Relaxed crystal structures

Ge2VO6 (Pmn21), relaxed in r2SCAN+U:
{"group": "Pmn2_1", "cell": {"a": 2.892, "b": 13.298, "c": 4.433}, "sites": [["V", "2a", 0, 0.0845, 0.98], ["Ge", "2a", 0, 0.4177, -0.0141], ["Ge", "2a", 0, 0.7467, -0.0137], ["O", "2a", 0, 0.1876, 0.2945], ["O", "2a", 0, 0.9815, 0.7109], ["O", "2a", 0, 0.5169, 0.2965], ["O", "2a", 0, 0.3187, 0.6769], ["O", "2a", 0, 0.8471, 0.2895], ["O", "2a", 0, 0.6477, 0.676]]}

Ca4VO5 (R-3m), relaxed in r2SCAN+U:
{"group": "R-3m", "cell": {"a": 3.328, "c": 40.24}, "sites": [["V", "3a", 0, 0, 0], ["Ca", "6c", 0, 0, 0.3958], ["Ca", "6c", 0, 0, 0.2014], ["O", "6c", 0, 0, 0.3052], ["O", "6c", 0, 0, 0.0972], ["O", "3b", 0, 0, 0.5]]}

Ca4VO5 (R-3m), relaxed in r2SCAN+U:
{"group": "R-3m", "cell": {"a": 3.339, "c": 80.191}, "sites": [["V", "6c", 0, 0, 0.3469], ["Ca", "6c", 0, 0, 0.0448], ["Ca", "6c", 0, 0, 0.7463], ["Ca", "6c", 0, 0, 0.4478], ["Ca", "6c", 0, 0, 0.1493], ["O", "3a", 0, 0, 0], ["O", "6c", 0, 0, 0.6943], ["O", "6c", 0, 0, 0.3956], ["O", "6c", 0, 0, 0.097], ["O", "6c", 0, 0, 0.7985], ["O", "3b", 0, 0, 0.5]]}

Ca4VO5 (C2/m), relaxed in r2SCAN+U:
{"group": "C2/m", "cell": {"a": 10.973, "b": 3.322, "c": 8.112, "beta": 119.29}, "sites": [["V", "2a", 0, 0, 0], ["Ca", "4i", 0.7986, 0, 0.1951], ["Ca", "4i", 0.5986, 0, 0.3926], ["O", "4i", 0.1953, 0, 0.2888], ["O", "4i", 0.4068, 0, 0.0922], ["O", "2c", 0, 0, 0.5]]}
